Relaxed structures: Fd-3m MgAl2O4(100) on Pnnm FeP2(101)

1 cell of MgAl2O4(100) on 1 of FeP2(101), with [01-1] along [10-1]; the film is strained by −1.4% and −1.5% in the plane and +1.6% along its normal. The learned potential PET-MAD placed the film on the substrate, for up to three pairs of terminations. DFT then relaxed up to 6 Å on each side of the interface, with the rest of the substrate held and the rest of the film rigid, and the same atoms of each slab alone.

The interface (18 Al, 20 Fe, 9 Mg, 36 O and 40 P atoms), relaxed in r2SCAN+rVV10:
123
Lattice="5.6158 0 0 0 5.6211 0 0 0 56" pbc="T T F"
P 5.399 3.595 6.856
P 2.589 4.847 6.854
Fe 3.391 2.865 7.201
Fe 0.584 5.574 7.198
P 4.145 0.76 7.339
P 1.336 2.056 7.339
P 4.111 3.536 9.096
P 1.305 4.899 9.093
Fe 4.841 0.008 9.504
Fe 2.03 2.805 9.503
P 2.793 0.748 9.883
P 5.598 2.064 9.883
P 2.808 3.545 11.441
P 0 4.886 11.441
Fe 3.544 0 11.847
Fe 0.736 2.811 11.847
P 1.471 0.735 12.252
P 4.279 2.076 12.252
P 1.499 3.545 13.815
P 4.307 4.886 13.815
Fe 2.235 0 14.221
Fe 5.043 2.811 14.221
P 0.163 0.735 14.626
P 2.971 2.076 14.626
P 0.191 3.545 16.189
P 2.999 4.886 16.189
Fe 0.927 0 16.595
Fe 3.735 2.811 16.595
P 4.47 0.735 17
P 1.662 2.076 17
P 4.498 3.545 18.563
P 1.69 4.886 18.563
Fe 5.234 0 18.969
Fe 2.426 2.811 18.969
P 3.162 0.735 19.374
P 0.354 2.076 19.374
P 3.19 3.545 20.937
P 0.382 4.886 20.937
Fe 3.925 0 21.343
Fe 1.117 2.811 21.343
P 1.853 0.735 21.748
P 4.661 2.076 21.748
P 1.881 3.545 23.311
P 4.689 4.886 23.311
Fe 2.617 0 23.717
Fe 5.425 2.811 23.717
P 0.542 0.736 24.131
P 3.36 2.066 24.104
P 0.566 3.557 25.671
P 3.36 4.875 25.703
Fe 1.311 0.002 26.075
Fe 4.087 2.797 26.093
P 4.832 0.712 26.538
P 2.04 2.069 26.486
P 4.913 3.533 27.992
P 2.103 4.936 28.088
Fe 0.061 0.015 28.423
Fe 2.82 2.857 28.515
P 0.798 2.03 28.681
P 3.507 0.743 29.02
O 3.232 3.427 30.353
Al 4.279 4.755 30.547
O 0.372 5.04 30.454
Mg 1.549 3.564 31.249
O 4.466 1.78 32.374
O 4.311 4.995 32.359
Al 0.216 0.583 32.455
O 1.594 1.906 32.486
Al 3.031 0.713 32.632
O 1.649 4.988 32.657
Mg 4.358 3.368 33.441
O 0.329 0.634 34.398
O 2.835 0.684 34.461
Al 1.544 2.063 34.535
Al 1.578 4.85 34.537
O 0.284 3.451 34.643
O 2.839 3.447 34.658
Mg 4.409 0.642 35.563
O 1.558 2.184 36.456
O 1.565 4.72 36.454
Al 0.158 3.452 36.583
Al 2.965 3.452 36.582
O 4.366 2.184 36.71
O 4.372 4.719 36.71
Mg 1.562 0.641 37.605
O 0.021 3.448 38.504
O 3.104 3.456 38.503
Al 4.37 2.046 38.63
Al 4.371 4.857 38.63
O 0.022 0.639 38.757
O 3.103 0.645 38.758
Mg 1.563 3.452 39.656
O 4.373 1.909 40.549
O 4.366 4.994 40.551
Al 0.157 0.641 40.677
Al 2.966 0.642 40.678
O 1.565 1.909 40.805
O 1.558 4.995 40.805
Mg 4.37 3.451 41.7
O 0.296 0.646 42.599
O 2.829 0.638 42.599
Al 1.563 2.047 42.725
Al 1.562 4.857 42.725
O 2.83 3.449 42.852
O 0.295 3.455 42.853
Mg 4.374 0.702 43.743
O 1.569 4.727 44.639
O 1.562 2.179 44.657
Al 2.946 3.432 44.77
Al 0.154 3.465 44.763
O 4.297 4.738 44.83
O 4.357 2.22 44.938
Mg 1.709 0.636 45.82
O 0.029 3.577 46.608
Al 4.323 4.935 46.64
O 0.076 0.554 46.896
O 3.114 3.517 46.898
O 3.247 0.73 47.022
Al 4.462 2.14 46.981
Mg 1.35 3.555 48.08
Al 0.514 0.692 48.637
O 5.475 2.253 48.715
O 1.249 4.995 49.282

The strained slab of Fd-3m MgAl2O4(100) alone (18 Al, 9 Mg and 36 O atoms), relaxed in r2SCAN+rVV10:
63
Lattice="5.6158 0 0 0 5.6211 0 0 0 33.6" pbc="T T F"
O 3.058 3.746 7.166
O 0.31 5.156 7.74
Al 4.366 4.507 7.791
Mg 1.613 3.637 8.355
O 4.404 1.726 9.427
Al 0.201 0.517 9.467
O 4.231 4.906 9.549
O 1.576 1.871 9.571
Al 2.993 0.653 9.815
O 1.635 4.953 9.842
Mg 4.311 3.271 10.618
O 0.279 0.62 11.515
O 2.796 0.675 11.624
Al 1.489 2.033 11.675
Al 1.521 4.827 11.688
O 0.235 3.419 11.793
O 2.785 3.413 11.814
Mg 4.379 0.605 12.711
O 1.506 2.151 13.604
O 1.513 4.687 13.603
Al 0.105 3.419 13.732
Al 2.913 3.419 13.731
O 4.314 2.151 13.859
O 4.32 4.686 13.859
Mg 1.51 0.608 14.754
O 3.052 3.423 15.652
O 5.585 3.415 15.653
Al 4.317 2.013 15.778
Al 4.319 4.824 15.779
O 3.051 0.611 15.906
O 5.586 0.606 15.906
Mg 1.511 3.418 16.804
O 4.321 1.876 17.698
O 4.314 4.961 17.7
Al 0.105 0.608 17.826
Al 2.913 0.608 17.827
O 1.512 1.875 17.954
O 1.506 4.962 17.954
Mg 4.318 3.418 18.849
O 0.244 0.613 19.747
O 2.777 0.605 19.748
Al 1.511 2.014 19.874
Al 1.51 4.824 19.873
O 0.243 3.422 20.001
O 2.778 3.416 20.001
Mg 4.322 0.669 20.892
O 1.51 2.145 21.806
O 1.517 4.694 21.788
Al 0.102 3.432 21.911
Al 2.894 3.398 21.919
O 4.245 4.704 21.979
O 4.305 2.187 22.087
Mg 1.657 0.603 22.969
O 5.592 3.543 23.757
Al 4.271 4.902 23.789
O 0.024 0.52 24.045
O 3.062 3.483 24.047
Al 4.41 2.107 24.13
O 3.194 0.697 24.171
Mg 1.298 3.522 25.229
Al 0.462 0.659 25.786
O 5.422 2.22 25.864
O 1.197 4.962 26.431
